Relaxed structures from a DFT study of the reaction O-H* + SiMe3(NMe2) → O-SiMe3* + HNMe2 (first ligand exchange) on hydroxylated α-Al2O3(0001), with 15.3 bridging OH per nm²

They can include metastable forms and reference structures, such as a clean host or a free molecule. Learned potentials proposed many of the starting structures, and made any amorphous part.

A slab (Al49C3H29O84Si), relaxed in r2SCAN+rVV10 with the first 35 atoms held:
166
Lattice="12.5758 0 0 -6.2879 10.891 0 0 0 25" pbc="T T F"
Al 0.001 0 6
Al 8.085 1.556 6
Al 3.594 3.112 6
Al -0.897 4.668 6
Al 7.187 6.224 6
Al 2.696 7.78 6
Al -1.796 9.335 6
O 11.002 0.59 6.137
O 1.299 1.069 6.137
O 3.871 1.453 6.137
O 6.511 2.146 6.137
O 9.383 2.625 6.137
O -0.621 3.009 6.137
O 2.019 3.702 6.137
O 4.892 4.181 6.137
O 7.464 4.565 6.137
O -2.472 5.258 6.137
O 0.401 5.737 6.137
O 2.972 6.121 6.137
O 5.612 6.814 6.137
O -4.091 7.293 6.137
O -1.519 7.677 6.137
O 1.121 8.369 6.137
O 3.994 8.848 6.137
O 6.565 9.233 6.137
O -3.37 9.925 6.137
O -0.498 10.404 6.137
O 2.074 10.789 6.137
Al 5.391 1.038 7.002
Al 0.899 2.594 7.002
Al 8.984 4.149 7.002
Al 4.492 5.705 7.002
Al 0.001 7.261 7.002
Al -4.491 8.817 7.002
Al 3.594 10.373 7.002
Al 2.695 0.518 7.278
Al 10.78 2.075 7.28
Al 6.289 3.631 7.28
Al 1.797 5.188 7.283
Al -2.693 6.742 7.28
Al 5.389 8.3 7.282
Al 0.9 9.854 7.28
O 4.278 0.063 8.277
O 6.79 0.561 8.276
O 9.598 0.936 8.277
O -0.214 1.622 8.278
O 2.299 2.114 8.273
O 5.106 2.489 8.278
O 7.867 3.18 8.282
O 10.38 3.672 8.275
O 0.617 4.047 8.279
O 3.376 4.736 8.284
O 5.888 5.226 8.277
O 8.697 5.6 8.279
O -1.11 6.286 8.282
O 1.404 6.782 8.286
O 4.201 7.152 8.291
O 6.969 7.845 8.277
O -3.09 8.337 8.273
O -0.277 8.709 8.279
O 2.475 9.403 8.282
O 4.992 9.895 8.275
O -4.772 10.269 8.276
Al 3.592 3.11 9.144
Al -0.896 4.662 9.148
Al 7.182 6.225 9.144
Al -1.789 9.329 9.144
Al 0.001 0 9.151
Al 8.088 1.556 9.151
Al 2.694 7.788 9.172
Al 5.393 1.032 9.606
Al 0.896 2.593 9.61
Al 8.979 4.153 9.61
Al 4.482 5.708 9.616
Al 0.008 7.256 9.616
Al -4.491 8.82 9.604
Al 3.592 10.376 9.614
O -0.63 3.235 10.448
O 6.569 9.467 10.449
O 8.361 0.128 10.461
O 11.188 0.487 10.461
O 1.117 0.965 10.464
O 3.87 1.662 10.457
O 6.693 2.036 10.464
O 9.192 2.528 10.468
O 2.21 3.577 10.46
O 4.703 4.074 10.468
O 7.456 4.795 10.471
O -2.287 5.148 10.465
O 0.228 5.639 10.488
O 2.961 6.325 10.514
O 5.797 6.706 10.463
O 8.305 7.187 10.453
O -1.518 7.894 10.456
O 1.312 8.236 10.489
O 3.801 8.742 10.457
O -3.18 9.806 10.46
O -0.674 10.295 10.457
Al 2.697 0.496 11.383
Al 10.779 2.08 11.384
Al 6.283 3.633 11.373
Al 1.809 5.163 11.424
Al -2.693 6.74 11.38
Al 5.396 8.334 11.378
Al 0.919 9.847 11.382
Al -0.015 0.034 11.728
Al 8.057 1.587 11.726
Al 3.566 3.079 11.704
Al -0.915 4.691 11.715
Al 7.175 6.267 11.705
Al -1.805 9.348 11.708
Al 2.696 7.765 11.77
O 0.631 4.195 12.519
O -0.265 8.871 12.547
O 6.94 0.443 12.61
H 4.839 0.579 12.639
O 9.599 1.123 12.567
O -0.419 1.559 12.621
O 2.446 1.966 12.608
H 0.331 2.177 12.629
O 5.122 2.658 12.552
O 7.641 3.124 12.622
O -2.04 3.569 12.608
H 8.398 3.734 12.648
O 3.162 4.569 12.643
O 5.989 5.17 12.62
O 8.697 5.768 12.568
O -1.318 6.214 12.625
H -0.596 6.865 12.619
O 4.273 7.457 12.59
O 6.788 7.788 12.598
O -2.935 8.221 12.599
H 7.536 8.407 12.631
O 2.291 9.326 12.607
O 5.127 9.819 12.573
H 3.064 9.916 12.63
O -4.763 10.422 12.557
O -2.207 10.863 12.622
H 3.978 5.081 12.669
O 1.656 6.658 12.819
H 4.684 6.654 12.915
H 7.334 0.159 13.438
H 2.839 1.681 13.436
H -1.652 3.277 13.437
H 0.812 4.341 13.446
H 6.381 4.877 13.449
H -2.555 7.946 13.437
H 5.376 9.448 13.422
H 9.779 1.352 13.478
H 5.306 2.84 13.472
H 8.854 6.047 13.469
H -0.129 9.143 13.454
H -4.598 10.651 13.471
Si 1.707 6.635 14.475
H 3.999 5.733 14.916
H 1.272 9.056 14.886
H -0.252 5.105 14.96
H 3.981 7.496 15.062
H -0.228 8.104 15.12
H 1.287 4.212 15.167
C 0.794 5.184 15.27
C 3.41 6.588 15.254
C 0.857 8.118 15.258
H 0.791 5.401 16.342
H 3.277 6.487 16.336
H 1.037 8.083 16.336

A slab (Al49C3H29O84Si), relaxed in r2SCAN+rVV10 with the first 35 atoms held:
166
Lattice="12.5758 0 0 -6.2879 10.891 0 0 0 25" pbc="T T F"
Al 0.001 0 6
Al 8.085 1.556 6
Al 3.594 3.112 6
Al -0.897 4.668 6
Al 7.187 6.224 6
Al 2.696 7.78 6
Al -1.796 9.335 6
O 11.002 0.59 6.137
O 1.299 1.069 6.137
O 3.871 1.453 6.137
O 6.511 2.146 6.137
O 9.383 2.625 6.137
O -0.621 3.009 6.137
O 2.019 3.702 6.137
O 4.892 4.181 6.137
O 7.464 4.565 6.137
O -2.472 5.258 6.137
O 0.401 5.737 6.137
O 2.972 6.121 6.137
O 5.612 6.814 6.137
O -4.091 7.293 6.137
O -1.519 7.677 6.137
O 1.121 8.369 6.137
O 3.994 8.848 6.137
O 6.565 9.233 6.137
O -3.37 9.925 6.137
O -0.498 10.404 6.137
O 2.074 10.789 6.137
Al 5.391 1.038 7.002
Al 0.899 2.594 7.002
Al 8.984 4.149 7.002
Al 4.492 5.705 7.002
Al 0.001 7.261 7.002
Al -4.491 8.817 7.002
Al 3.594 10.373 7.002
Al 2.696 0.519 7.279
Al 10.78 2.075 7.28
Al 6.288 3.631 7.28
Al 1.797 5.189 7.283
Al -2.694 6.742 7.28
Al 5.388 8.3 7.283
Al 0.9 9.854 7.281
O 4.278 0.062 8.278
O 6.789 0.561 8.276
O 9.599 0.936 8.275
O -0.214 1.623 8.28
O 2.298 2.114 8.272
O 5.105 2.488 8.276
O 7.867 3.18 8.282
O 10.381 3.671 8.275
O 0.615 4.047 8.28
O 3.375 4.737 8.284
O 5.889 5.227 8.277
O 8.697 5.6 8.278
O -1.109 6.286 8.285
O 1.404 6.781 8.287
O 4.201 7.152 8.29
O 6.968 7.846 8.278
O -3.09 8.336 8.274
O -0.278 8.71 8.278
O 2.476 9.402 8.282
O 4.992 9.896 8.276
O -4.773 10.268 8.276
Al 3.591 3.111 9.14
Al 7.182 6.225 9.144
Al -1.79 9.329 9.145
Al 0.002 0.001 9.153
Al 8.089 1.555 9.15
Al -0.898 4.661 9.15
Al 2.694 7.788 9.172
Al 5.392 1.032 9.606
Al 0.896 2.593 9.611
Al 8.977 4.152 9.609
Al 4.481 5.709 9.617
Al 0.009 7.254 9.617
Al -4.493 8.821 9.605
Al 3.594 10.377 9.613
O 8.302 7.187 10.45
O 8.36 0.134 10.452
O 11.188 0.489 10.463
O 1.116 0.964 10.465
O 3.868 1.66 10.454
O 6.691 2.037 10.464
O 9.192 2.529 10.468
O -0.623 3.238 10.461
O 2.202 3.578 10.461
O 4.705 4.07 10.457
O 7.453 4.796 10.469
O -2.287 5.146 10.458
O 0.233 5.636 10.495
O 2.965 6.332 10.515
O 5.79 6.707 10.472
O -1.515 7.898 10.458
O 1.309 8.237 10.486
O 3.808 8.741 10.456
O 6.568 9.467 10.453
O -3.179 9.806 10.46
O -0.674 10.295 10.463
Al 2.697 0.494 11.385
Al 10.778 2.082 11.387
Al 6.28 3.633 11.37
Al 1.813 5.172 11.432
Al -2.696 6.74 11.372
Al 5.396 8.335 11.389
Al 0.919 9.85 11.374
Al -0.015 0.036 11.73
Al 8.055 1.59 11.724
Al 3.566 3.076 11.693
Al -0.915 4.693 11.719
Al 7.173 6.267 11.707
Al -1.803 9.346 11.712
Al 2.705 7.773 11.769
O 5.119 2.658 12.549
O 6.944 0.444 12.615
H 4.836 0.584 12.641
O 9.598 1.125 12.565
O -0.42 1.56 12.625
O 2.444 1.968 12.604
H 0.333 2.174 12.64
O 7.638 3.127 12.618
O -2.043 3.571 12.607
H 8.394 3.74 12.643
O 0.628 4.223 12.571
O 3.169 4.573 12.6
O 5.983 5.172 12.619
O 8.694 5.765 12.562
O -1.334 6.219 12.596
H -0.61 6.865 12.625
O 4.268 7.467 12.635
O 6.79 7.788 12.598
O -2.943 8.223 12.593
H 7.54 8.405 12.63
O -0.266 8.872 12.58
O 2.296 9.348 12.561
O 5.127 9.822 12.577
H 3.063 9.945 12.595
O -4.763 10.423 12.558
O -2.207 10.863 12.623
H 3.985 5.078 12.663
O 1.669 6.682 12.822
H 4.681 6.638 12.891
H 7.37 0.151 13.425
H 2.83 1.691 13.437
H -1.67 3.281 13.442
H 6.368 4.877 13.45
H -2.576 7.947 13.436
H 5.37 9.452 13.429
H 9.782 1.33 13.481
H 5.295 2.848 13.469
H 0.802 4.399 13.494
H 8.868 6.025 13.466
H -0.148 9.209 13.469
H -4.596 10.647 13.473
Si 1.711 6.713 14.481
H 3.089 8.74 14.938
H -0.357 5.276 14.959
H 3.973 5.755 14.966
H -0.721 6.983 15.016
H 1.382 9.155 15.027
H 2.751 4.491 15.067
C 0.053 6.247 15.243
C 2.948 5.542 15.277
C 2.111 8.374 15.25
H 0.199 6.239 16.328
H 2.121 8.228 16.335
H 2.894 5.696 16.359

A slab (Al49C3H29O84Si), relaxed in r2SCAN+rVV10 with the first 35 atoms held:
166
Lattice="12.5758 0 0 -6.2879 10.891 0 0 0 25" pbc="T T F"
Al 0.001 0 6
Al 8.085 1.556 6
Al 3.594 3.112 6
Al -0.897 4.668 6
Al 7.187 6.224 6
Al 2.696 7.78 6
Al -1.796 9.335 6
O 11.002 0.59 6.137
O 1.299 1.069 6.137
O 3.871 1.453 6.137
O 6.511 2.146 6.137
O 9.383 2.625 6.137
O -0.621 3.009 6.137
O 2.019 3.702 6.137
O 4.892 4.181 6.137
O 7.464 4.565 6.137
O -2.472 5.258 6.137
O 0.401 5.737 6.137
O 2.972 6.121 6.137
O 5.612 6.814 6.137
O -4.091 7.293 6.137
O -1.519 7.677 6.137
O 1.121 8.369 6.137
O 3.994 8.848 6.137
O 6.565 9.233 6.137
O -3.37 9.925 6.137
O -0.498 10.404 6.137
O 2.074 10.788 6.137
Al 5.39 1.038 7.002
Al 0.899 2.594 7.002
Al 8.984 4.149 7.002
Al 4.492 5.705 7.002
Al 0.001 7.261 7.002
Al -4.49 8.817 7.002
Al 3.594 10.373 7.002
Al 2.696 0.519 7.279
Al 10.78 2.075 7.28
Al 6.289 3.631 7.28
Al 1.798 5.188 7.283
Al -2.694 6.742 7.281
Al 5.39 8.298 7.282
Al 0.9 9.854 7.28
O 4.276 0.065 8.277
O 6.79 0.56 8.276
O 9.598 0.933 8.278
O -0.215 1.622 8.278
O 2.298 2.115 8.276
O 5.106 2.489 8.278
O 7.869 3.177 8.28
O 10.381 3.672 8.276
O 0.617 4.048 8.28
O 3.376 4.736 8.285
O 5.89 5.225 8.274
O 8.7 5.6 8.279
O -1.111 6.287 8.283
O 1.401 6.784 8.285
O 4.202 7.153 8.289
O 6.971 7.845 8.277
O -3.091 8.338 8.275
O -0.28 8.711 8.28
O 2.475 9.401 8.283
O 4.992 9.894 8.277
O -4.774 10.269 8.277
Al 0.002 0.001 9.149
Al 3.594 3.111 9.149
Al -0.896 4.664 9.149
Al 7.185 6.221 9.148
Al -1.792 9.334 9.145
Al 8.087 1.555 9.15
Al 2.693 7.783 9.166
Al 5.391 1.038 9.608
Al 0.899 2.596 9.611
Al 8.982 4.151 9.61
Al 4.483 5.706 9.617
Al 0.001 7.259 9.615
Al -4.492 8.818 9.607
Al 3.591 10.372 9.611
O -0.628 3.235 10.45
O 8.362 0.121 10.464
O 11.187 0.479 10.465
O 1.113 0.966 10.465
O 3.873 1.672 10.461
O 6.698 2.033 10.467
O 9.198 2.521 10.465
O 2.213 3.584 10.462
O 4.711 4.075 10.464
O 7.465 4.788 10.463
O -2.285 5.148 10.466
O 0.225 5.643 10.488
O 2.95 6.338 10.5
O 5.805 6.699 10.452
O 8.3 7.188 10.461
O -1.524 7.898 10.457
O 1.304 8.246 10.491
O 3.8 8.741 10.46
O 6.566 9.459 10.456
O -3.187 9.815 10.462
O -0.681 10.3 10.457
Al 2.695 0.516 11.383
Al 10.783 2.077 11.381
Al 6.295 3.63 11.384
Al 1.808 5.168 11.418
Al -2.698 6.742 11.381
Al 5.394 8.302 11.368
Al 0.904 9.852 11.385
Al 12.553 0.021 11.722
Al 8.065 1.576 11.722
Al 3.583 3.119 11.714
Al -0.917 4.694 11.717
Al 7.163 6.246 11.718
Al -1.82 9.357 11.706
Al 2.674 7.781 11.759
O 0.631 4.202 12.516
O 4.258 7.318 12.504
O -0.279 8.88 12.545
O 6.942 0.439 12.61
H 4.826 0.597 12.645
O 9.609 1.105 12.566
O -0.419 1.546 12.622
O 2.453 1.996 12.612
H 0.339 2.154 12.629
O 5.123 2.648 12.564
O 7.667 3.098 12.627
O -2.035 3.562 12.611
H 8.422 3.711 12.647
O 3.182 4.629 12.625
O 6.046 5.111 12.615
H 3.923 5.257 12.645
O 8.706 5.769 12.565
O -1.319 6.217 12.628
H -0.597 6.867 12.615
O 6.769 7.77 12.618
O -2.944 8.226 12.6
H 7.525 8.382 12.643
O 2.283 9.321 12.634
O 5.138 9.782 12.6
H 3.044 9.927 12.649
O -4.767 10.435 12.563
O -2.216 10.874 12.623
O 1.627 6.682 12.819
H 7.337 0.158 13.438
H 2.858 1.7 13.431
H -1.637 3.266 13.433
H 0.829 4.324 13.442
H 6.464 4.815 13.428
H 4.485 7.431 13.424
H -2.563 7.952 13.437
H -0.16 9.168 13.449
H 5.513 9.477 13.429
H 9.775 1.363 13.472
H 5.284 2.914 13.469
H 8.869 6.033 13.47
H -4.603 10.688 13.471
Si 1.654 6.672 14.468
H 4.086 6.217 14.955
H -0.485 7.883 15.001
H 0.917 8.995 15.025
H 1.639 4.201 15.063
H -0.02 4.874 15.081
H 3.714 7.96 15.099
C 1.034 5.086 15.281
C 3.335 6.947 15.265
C 0.57 7.986 15.262
H 3.207 6.84 16.346
H 0.644 7.872 16.348
H 1.115 5.254 16.359

A slab (Al49C5H36NO84Si), relaxed in r2SCAN+rVV10 with the first 35 atoms held:
176
Lattice="12.5758 0 0 -6.2879 10.891 0 0 0 25" pbc="T T F"
Al 0.001 0 6
Al 8.085 1.556 6
Al 3.594 3.112 6
Al -0.897 4.668 6
Al 7.187 6.224 6
Al 2.696 7.78 6
Al -1.796 9.335 6
O 11.002 0.59 6.137
O 1.299 1.069 6.137
O 3.871 1.453 6.137
O 6.511 2.146 6.137
O 9.383 2.625 6.137
O -0.621 3.009 6.137
O 2.019 3.702 6.137
O 4.892 4.181 6.137
O 7.464 4.565 6.137
O -2.472 5.258 6.137
O 0.401 5.737 6.137
O 2.972 6.121 6.137
O 5.612 6.814 6.137
O -4.091 7.293 6.137
O -1.519 7.677 6.137
O 1.121 8.369 6.137
O 3.994 8.848 6.137
O 6.565 9.233 6.137
O -3.37 9.925 6.137
O -0.498 10.404 6.137
O 2.074 10.789 6.137
Al 5.391 1.038 7.002
Al 0.899 2.594 7.002
Al 8.984 4.149 7.002
Al 4.492 5.705 7.002
Al 0.001 7.261 7.002
Al -4.491 8.817 7.002
Al 3.594 10.373 7.002
Al 2.695 0.519 7.28
Al 10.78 2.075 7.281
Al 6.289 3.631 7.28
Al 1.797 5.187 7.281
Al -2.694 6.742 7.281
Al 5.39 8.298 7.281
Al 0.9 9.854 7.28
O 4.276 0.065 8.279
O 6.79 0.56 8.277
O 9.598 0.933 8.279
O -0.216 1.62 8.28
O 2.297 2.115 8.277
O 5.107 2.489 8.277
O 7.869 3.177 8.28
O 10.382 3.671 8.278
O 0.615 4.043 8.277
O 3.377 4.733 8.28
O 5.89 5.227 8.277
O 8.699 5.6 8.279
O -1.115 6.29 8.279
O 1.399 6.784 8.278
O 4.208 7.156 8.28
O 6.97 7.844 8.281
O -3.092 8.339 8.278
O -0.283 8.712 8.278
O 2.479 9.4 8.281
O 4.992 9.894 8.279
O -4.775 10.268 8.279
Al 3.595 3.11 9.148
Al -1.793 9.335 9.148
Al 8.087 1.555 9.15
Al -0.896 4.668 9.15
Al 7.187 6.222 9.151
Al 2.696 7.778 9.156
Al -6.287 10.889 9.151
Al 5.389 1.039 9.609
Al 0.896 2.594 9.61
Al 8.982 4.15 9.611
Al 4.487 5.707 9.611
Al -0.001 7.261 9.611
Al -4.494 8.817 9.61
Al 3.591 10.372 9.613
O 8.361 0.121 10.465
O 11.186 0.478 10.47
O 1.112 0.964 10.465
O 3.87 1.676 10.46
O 6.696 2.034 10.468
O 9.197 2.52 10.465
O -0.62 3.231 10.465
O 2.202 3.587 10.468
O 4.708 4.075 10.462
O 7.464 4.789 10.464
O -2.289 5.144 10.468
O 0.211 5.628 10.457
O 2.968 6.344 10.464
O 5.796 6.701 10.469
O 8.299 7.189 10.467
O -1.519 7.902 10.464
O 1.302 8.259 10.47
O 3.805 8.743 10.469
O 6.563 9.456 10.464
O -3.187 9.814 10.466
O -0.684 10.302 10.463
Al 2.695 0.519 11.38
Al 10.781 2.074 11.386
Al 6.291 3.63 11.383
Al 1.792 5.182 11.391
Al -2.692 6.74 11.384
Al 5.389 8.297 11.388
Al 0.9 9.852 11.387
Al 12.554 0.022 11.724
Al 8.064 1.577 11.721
Al 3.573 3.132 11.716
Al -0.911 4.683 11.721
Al 7.165 6.244 11.722
Al 2.669 7.791 11.732
Al -1.821 9.357 11.715
O 6.944 0.444 12.616
H 4.822 0.603 12.642
O 9.605 1.101 12.569
O -0.421 1.544 12.633
O 2.453 1.996 12.609
O 5.115 2.653 12.565
O 7.663 3.098 12.628
O -2.044 3.554 12.605
O 0.62 4.228 12.59
O 3.178 4.655 12.612
O 6.044 5.109 12.614
H 3.922 5.281 12.623
O 8.707 5.77 12.574
O -1.316 6.214 12.618
O 1.526 6.668 12.587
H -0.554 6.819 12.624
O 4.216 7.32 12.567
O 6.765 7.765 12.63
O -2.939 8.223 12.612
H 7.517 8.381 12.65
O -0.284 8.899 12.58
O 2.272 9.317 12.634
O 5.143 9.778 12.613
O -4.767 10.435 12.567
O -2.219 10.879 12.626
H 0.327 2.165 12.66
H 8.418 3.711 12.652
H 3.029 9.929 12.652
H 7.36 0.156 13.433
H 2.869 1.683 13.416
H -1.648 3.268 13.432
H 6.455 4.815 13.43
H -2.525 7.94 13.431
H 5.544 9.486 13.435
H 9.77 1.369 13.473
H 5.29 2.91 13.469
H 0.793 4.563 13.479
H 8.855 6.057 13.475
H 1.766 6.364 13.468
H 4.375 7.57 13.477
H -0.167 9.256 13.461
H -4.6 10.699 13.471
H -1.588 5.051 14.718
H 0.028 7.672 14.748
H 2.587 3.493 14.851
H 3.515 5.641 14.919
H 0.949 3.165 15.411
N 1.543 5.19 15.471
H 2.579 7.031 15.496
C 1.841 3.765 15.601
C 2.77 5.966 15.651
C -1.371 4.832 15.767
C -0.074 7.587 15.832
H -1.26 3.752 15.895
H -1.069 7.946 16.111
Si 0.127 5.796 16.316
H 0.658 8.245 16.303
H -2.238 5.136 16.361
H 2.23 3.507 16.599
H 3.204 5.84 16.656
C 0.342 5.638 18.172
H 0.411 4.593 18.481
H 1.245 6.147 18.517
H -0.505 6.081 18.702

A slab (Al49C5H36NO84Si), relaxed in r2SCAN+rVV10 with the first 35 atoms held:
176
Lattice="12.5758 0 0 -6.2879 10.891 0 0 0 25" pbc="T T F"
Al 0.001 0 6
Al 8.085 1.556 6
Al 3.594 3.112 6
Al -0.897 4.668 6
Al 7.187 6.224 6
Al 2.696 7.78 6
Al -1.796 9.335 6
O 11.002 0.59 6.137
O 1.299 1.069 6.137
O 3.871 1.453 6.137
O 6.511 2.146 6.137
O 9.383 2.625 6.137
O -0.621 3.009 6.137
O 2.019 3.702 6.137
O 4.892 4.181 6.137
O 7.464 4.565 6.137
O -2.472 5.258 6.137
O 0.401 5.737 6.137
O 2.972 6.121 6.137
O 5.612 6.814 6.137
O -4.091 7.293 6.137
O -1.519 7.677 6.137
O 1.121 8.369 6.137
O 3.994 8.848 6.137
O 6.565 9.233 6.137
O -3.37 9.925 6.137
O -0.498 10.404 6.137
O 2.074 10.789 6.137
Al 5.391 1.038 7.002
Al 0.899 2.594 7.002
Al 8.984 4.149 7.002
Al 4.492 5.705 7.002
Al 0.001 7.261 7.002
Al -4.491 8.817 7.002
Al 3.594 10.373 7.002
Al 2.695 0.519 7.28
Al 10.78 2.075 7.281
Al 6.289 3.631 7.28
Al 1.798 5.187 7.281
Al -2.694 6.743 7.281
Al 5.39 8.298 7.281
Al 0.899 9.854 7.28
O 4.275 0.066 8.279
O 6.789 0.56 8.277
O 9.598 0.933 8.278
O -0.216 1.621 8.28
O 2.297 2.115 8.278
O 5.106 2.489 8.278
O 7.869 3.177 8.28
O 10.382 3.671 8.279
O 0.615 4.045 8.279
O 3.377 4.733 8.279
O 5.891 5.227 8.277
O 8.7 5.601 8.279
O -1.114 6.289 8.281
O 1.399 6.783 8.277
O 4.208 7.156 8.279
O 6.971 7.845 8.281
O -3.092 8.338 8.278
O -0.284 8.712 8.278
O 2.478 9.4 8.28
O 4.992 9.894 8.278
O -4.775 10.268 8.279
Al 8.087 1.555 9.15
Al 3.594 3.112 9.149
Al -1.795 9.334 9.148
Al -0.895 4.667 9.151
Al 7.187 6.222 9.152
Al 2.696 7.777 9.152
Al -6.287 10.89 9.151
Al 5.388 1.04 9.609
Al 0.897 2.595 9.612
Al 8.982 4.151 9.611
Al 4.488 5.707 9.611
Al -0.002 7.26 9.611
Al -4.495 8.817 9.611
Al 3.591 10.372 9.61
O 8.36 0.121 10.461
O 11.186 0.478 10.467
O 1.112 0.965 10.467
O 3.869 1.676 10.461
O 6.696 2.034 10.467
O 9.197 2.52 10.466
O -0.622 3.233 10.464
O 2.202 3.588 10.47
O 4.708 4.075 10.462
O 7.464 4.789 10.463
O -2.287 5.146 10.469
O 0.215 5.634 10.469
O 2.967 6.342 10.461
O 5.798 6.701 10.468
O 8.299 7.189 10.468
O -1.521 7.901 10.464
O 1.301 8.256 10.468
O 3.805 8.742 10.464
O 6.563 9.456 10.465
O -3.188 9.814 10.467
O -0.685 10.302 10.462
Al 2.695 0.518 11.385
Al 10.782 2.073 11.385
Al 6.292 3.631 11.381
Al 1.798 5.187 11.402
Al -2.692 6.742 11.387
Al 5.389 8.297 11.39
Al 0.896 9.852 11.381
Al 12.554 0.02 11.723
Al 8.063 1.577 11.721
Al 3.575 3.128 11.717
Al -0.919 4.687 11.72
Al 7.166 6.246 11.723
Al 2.668 7.792 11.723
Al -1.821 9.356 11.717
O 6.941 0.443 12.614
H 4.825 0.6 12.643
O 9.605 1.096 12.565
O -0.423 1.541 12.63
O 2.454 1.998 12.615
O 5.118 2.65 12.562
O 7.664 3.097 12.628
O -2.045 3.554 12.609
H 8.42 3.709 12.649
O 0.616 4.215 12.577
O 3.18 4.646 12.617
O 6.046 5.108 12.613
H 3.918 5.278 12.634
O 8.708 5.768 12.569
O -1.317 6.209 12.631
O 1.57 6.661 12.635
H -0.561 6.822 12.648
O 4.218 7.32 12.554
O 6.763 7.764 12.633
O -2.94 8.222 12.612
O -0.281 8.89 12.57
O 2.275 9.328 12.615
O 5.138 9.78 12.606
H 3.026 9.947 12.608
O -4.768 10.435 12.569
O -2.217 10.877 12.627
H 0.327 2.159 12.659
H 7.515 8.381 12.656
H 7.355 0.15 13.429
H 2.868 1.696 13.427
H -1.642 3.267 13.432
H 6.462 4.811 13.426
H -2.533 7.94 13.435
H 5.509 9.494 13.444
H 9.779 1.346 13.472
H 5.299 2.896 13.468
H 0.755 4.548 13.464
H 8.874 6.035 13.472
H 1.992 6.431 13.479
H 4.366 7.521 13.478
H -0.154 9.211 13.463
H -4.606 10.7 13.473
H 3.392 9.166 14.7
H 0.406 7.751 14.778
H 4.297 4.904 14.858
H 2.064 4.226 14.986
H 4.819 6.493 15.414
N 2.739 6.137 15.51
H 0.792 5.334 15.56
C 4.12 5.678 15.61
C 1.828 5.016 15.709
C 0.568 8.047 15.818
C 3.502 8.969 15.768
H 0.391 9.123 15.905
H 4.546 8.733 15.99
Si 2.321 7.634 16.319
H 3.268 9.898 16.297
H -0.177 7.544 16.438
H 4.355 5.259 16.602
H 1.903 4.577 16.717
C 2.429 7.451 18.183
H 1.786 6.647 18.548
H 3.45 7.233 18.506
H 2.118 8.371 18.685
